Relaxed surfaces of LiSr7Ir16O48 (Cm)

Miller indices refer to the conventional cell with roughly a = 10.4 Å, b = 18.3 Å, c = 11.7 Å, beta = 116.5°. A slab's termination, or an adsorbate's site, needn't be the most stable one. Unless it was free, the lattice is the bulk crystal's, which may come from another functional.

A (20-1) slab (32 Ir, 2 Li, 96 O and 14 Sr atoms, net moment 4.3 μB), relaxed in r2SCAN with the first 56 atoms held:
144
Lattice="13.9489 0 0 2.0488 13.7976 0 0 0 25.8163" pbc="T T F"
O 1.594 1.375 11.35
O 4.386 1.505 11.349
O 7.141 2.379 11.326
O 13.337 3.246 11.348
O 2.133 4.117 11.349
O 5.453 4.703 11.291
O 8.357 4.938 11.348
O 14.46 6.443 11.335
O 3.402 6.714 11.326
O 6.112 7.541 11.348
O 9.521 8.212 11.321
O 12.384 8.423 11.34
O 10.151 11.013 11.34
O 5.17 12.716 11.348
O 8.496 13.357 11.335
O 12.059 0.652 11.381
O 10.501 3.083 11.376
O 11.063 5.864 11.357
O 15.113 9.267 11.362
O 4.592 9.934 11.376
O 7.425 10.081 11.357
O 13.603 11.732 11.449
O 2.416 11.832 11.381
O 11.387 13.588 11.362
Li 15.146 13.063 12.637
Sr 9.005 1.757 12.907
Sr 4.014 3.462 12.895
Sr 12.935 5.177 12.914
Sr 8.027 6.923 12.894
Sr 3.061 8.65 12.907
Sr 11.991 10.342 12.903
Sr 7.02 12.035 12.914
O 10.888 1.071 14.446
O 13.858 9.683 14.437
O 2.658 10.612 14.446
O 11.613 12.286 14.437
O 14.505 12.51 14.431
O 4.633 0.209 14.459
O 7.503 0.479 14.472
O 13.579 2.042 14.46
O 2.563 2.211 14.474
O 5.909 2.819 14.49
O 8.646 3.69 14.501
O 11.44 3.863 14.47
O 0.887 4.552 14.459
O 3.656 5.43 14.49
O 6.466 5.577 14.466
O 9.884 6.249 14.489
O 12.613 7.127 14.462
O 1.576 7.352 14.472
O 4.92 8.01 14.501
O 7.633 8.859 14.489
O 10.461 9.023 14.45
O 5.502 10.749 14.47
O 8.903 11.429 14.462
O 4.014 13.132 14.46
Sr 9.049 1.732 8.126
Sr 3.042 8.696 8.126
Sr 3.968 3.422 8.172
O 4.583 0.372 9.233
O 7.481 0.436 9.237
O 10.928 1.062 9.242
O 2.44 2.105 9.221
O 5.952 2.768 9.173
O 8.608 3.726 9.209
O 11.352 3.769 9.24
O 1.041 4.479 9.233
O 3.612 5.481 9.173
O 6.393 5.514 9.229
O 9.991 6.232 9.248
O 1.53 7.336 9.237
O 4.95 7.967 9.209
O 7.632 8.967 9.248
O 2.656 10.654 9.242
O 5.396 10.675 9.24
O 13.567 2.047 9.301
O 12.618 7.205 9.281
O 10.455 9.017 9.259
O 14.005 9.669 9.273
O 8.98 11.423 9.281
O 11.621 12.433 9.273
O 14.402 12.422 9.289
O 4.017 13.119 9.301
Ir 2.987 0.557 10.314
Ir 5.977 1.134 10.304
Ir 11.978 2.313 10.331
Ir 0.99 2.873 10.314
Ir 7.005 4.042 10.29
Ir 9.995 4.639 10.286
Ir 2 5.746 10.304
Ir 5.027 6.336 10.29
Ir 11.007 7.492 10.262
Ir 13.981 8.058 10.299
Ir 6.057 9.205 10.286
Ir 9.027 9.787 10.262
Ir 14.994 10.943 10.325
Ir 4.047 11.508 10.331
Ir 10.024 12.646 10.299
Ir 13.027 13.224 10.325
Ir 3.016 0.604 15.485
Ir 5.995 1.184 15.531
Ir 11.975 2.274 15.496
Ir 1.041 2.895 15.485
Ir 7.013 4.033 15.545
Ir 2.052 5.756 15.531
Ir 5.019 6.345 15.545
Ir 10.981 7.468 15.518
Ir 14.019 8.049 15.495
Ir 9 9.765 15.518
Ir 15 10.909 15.476
Ir 4.009 11.511 15.496
Ir 10.02 12.685 15.495
Ir 12.994 13.235 15.476
Ir 9.999 4.589 15.553
Ir 6.008 9.217 15.553
O 12.004 0.659 16.599
O 4.408 1.288 16.623
O 1.595 1.375 16.589
O 6.986 2.433 16.575
O 10.636 3.103 16.603
O 1.921 4.171 16.623
O 8.391 4.959 16.591
O 11.085 5.832 16.623
O 14.56 6.543 16.613
O 3.433 6.553 16.575
O 6.138 7.572 16.591
O 9.653 8.325 16.623
O 12.405 8.274 16.632
O 14.921 9.346 16.583
O 4.631 10.065 16.603
O 7.397 10.108 16.623
O 10.006 11.055 16.632
O 13.585 11.717 16.605
O 2.415 11.777 16.599
O 8.611 13.441 16.613
O 11.436 13.386 16.583
O 13.39 3.058 16.651
O 5.698 4.915 16.662
O 4.991 12.796 16.651
Li 7.216 6.224 17.28
Sr 12 10.35 17.53
Sr 0.035 0.03 17.557
Sr 13.058 5.128 17.59
Sr 6.99 12.164 17.59

A (20-1) slab (32 Ir, 2 Li, 96 O and 14 Sr atoms, net moment 4.8 μB), relaxed in r2SCAN with the first 56 atoms held:
144
Lattice="13.9489 0 0 2.0488 13.7976 0 0 0 25.5488" pbc="T T F"
O 1.517 1.308 11.33
O 4.38 1.52 11.349
O 2.147 4.109 11.349
O 14.441 6.453 11.344
O 15.135 9.273 11.335
O 13.446 11.597 11.299
O 8.504 13.337 11.344
O 11.396 13.608 11.335
O 12.057 0.637 11.357
O 7.109 2.364 11.371
O 10.537 3.031 11.384
O 13.37 3.178 11.366
O 8.361 4.929 11.39
O 11.114 5.812 11.357
O 3.382 6.685 11.371
O 6.103 7.546 11.39
O 9.588 8.269 11.359
O 12.379 8.399 11.358
O 4.546 9.977 11.384
O 7.382 10.14 11.357
O 10.126 11.011 11.358
O 2.401 11.832 11.357
O 5.107 12.758 11.366
O 5.599 4.829 11.458
Li 7.141 6.159 12.646
Sr 0.022 0.019 12.903
Sr 9.006 1.746 12.916
Sr 3.987 3.439 12.911
Sr 12.965 5.131 12.922
Sr 3.05 8.651 12.916
Sr 12.008 10.356 12.904
Sr 6.98 12.071 12.922
O 5.854 2.78 14.446
O 3.609 5.382 14.446
O 6.501 5.607 14.439
O 4.608 0.224 14.47
O 7.521 0.448 14.481
O 10.864 1.107 14.51
O 13.578 1.956 14.498
O 2.457 2.119 14.459
O 8.603 3.709 14.455
O 11.446 3.845 14.478
O 0.898 4.525 14.47
O 9.959 6.228 14.468
O 12.626 7.103 14.468
O 1.548 7.373 14.481
O 4.932 7.965 14.455
O 7.624 8.936 14.468
O 10.557 9.105 14.483
O 13.902 9.713 14.499
O 2.691 10.584 14.51
O 5.485 10.757 14.478
O 8.881 11.446 14.468
O 11.649 12.325 14.499
O 14.459 12.471 14.475
O 3.929 13.143 14.498
Sr 9.039 1.599 8.232
Sr 3.978 3.431 8.18
Sr 2.909 8.706 8.232
Sr 12.99 5.176 8.295
Sr 8.084 6.973 8.257
Sr 7.027 12.089 8.295
O 10.256 8.846 9.04
O 14.177 9.58 9.032
O 11.558 12.616 9.032
O 4.607 0.364 9.14
O 7.348 0.388 9.133
O 1.036 4.504 9.14
O 1.463 7.211 9.133
O 11.012 1.075 9.167
O 2.45 2.113 9.158
O 13.584 2.135 9.199
O 5.907 2.82 9.205
O 8.628 3.655 9.211
O 11.407 3.801 9.186
O 3.657 5.429 9.205
O 6.499 5.605 9.2
O 9.984 6.156 9.165
O 12.572 7.243 9.163
O 4.882 7.998 9.211
O 7.556 8.971 9.165
O 2.681 10.735 9.167
O 5.435 10.725 9.186
O 9.011 11.372 9.163
O 14.354 12.38 9.194
O 4.107 13.123 9.199
Sr 11.997 10.347 9.35
Ir 2.987 0.595 10.288
Ir 5.982 1.174 10.326
Ir 12.021 2.285 10.309
Ir 1.027 2.867 10.288
Ir 7.01 4.036 10.348
Ir 2.039 5.745 10.326
Ir 5.021 6.341 10.348
Ir 10.95 7.439 10.309
Ir 14.013 8.037 10.292
Ir 8.966 9.739 10.309
Ir 15.023 10.938 10.26
Ir 4.026 11.555 10.309
Ir 10.008 12.681 10.292
Ir 13.026 13.254 10.26
Ir 9.988 4.56 10.352
Ir 5.978 9.21 10.352
Ir 2.995 0.572 15.546
Ir 5.987 1.149 15.534
Ir 1.005 2.879 15.546
Ir 6.99 4.023 15.508
Ir 9.967 4.633 15.54
Ir 2.016 5.753 15.534
Ir 5.006 6.324 15.508
Ir 11.003 7.477 15.524
Ir 6.046 9.178 15.54
Ir 9.012 9.786 15.524
Ir 11.96 2.325 15.572
Ir 13.991 8.062 15.553
Ir 15.001 10.931 15.562
Ir 4.056 11.489 15.572
Ir 10.03 12.655 15.553
Ir 13.016 13.233 15.562
O 1.479 1.276 16.547
O 4.378 1.423 16.514
O 7.023 2.414 16.506
O 10.534 3.097 16.543
O 13.352 3.17 16.539
O 2.051 4.122 16.514
O 5.559 4.794 16.481
O 8.37 4.88 16.518
O 11.008 5.874 16.548
O 14.556 6.532 16.528
O 3.419 6.593 16.506
O 6.056 7.563 16.518
O 9.57 8.254 16.492
O 12.389 8.317 16.527
O 4.61 9.965 16.543
O 7.427 10.026 16.548
O 10.046 11.033 16.527
O 5.097 12.742 16.539
O 8.599 13.439 16.528
O 12.138 0.638 16.55
O 15.028 9.313 16.552
O 13.577 11.71 16.552
O 2.414 11.912 16.55
O 11.419 13.498 16.552
Li 0.011 0.01 17.083
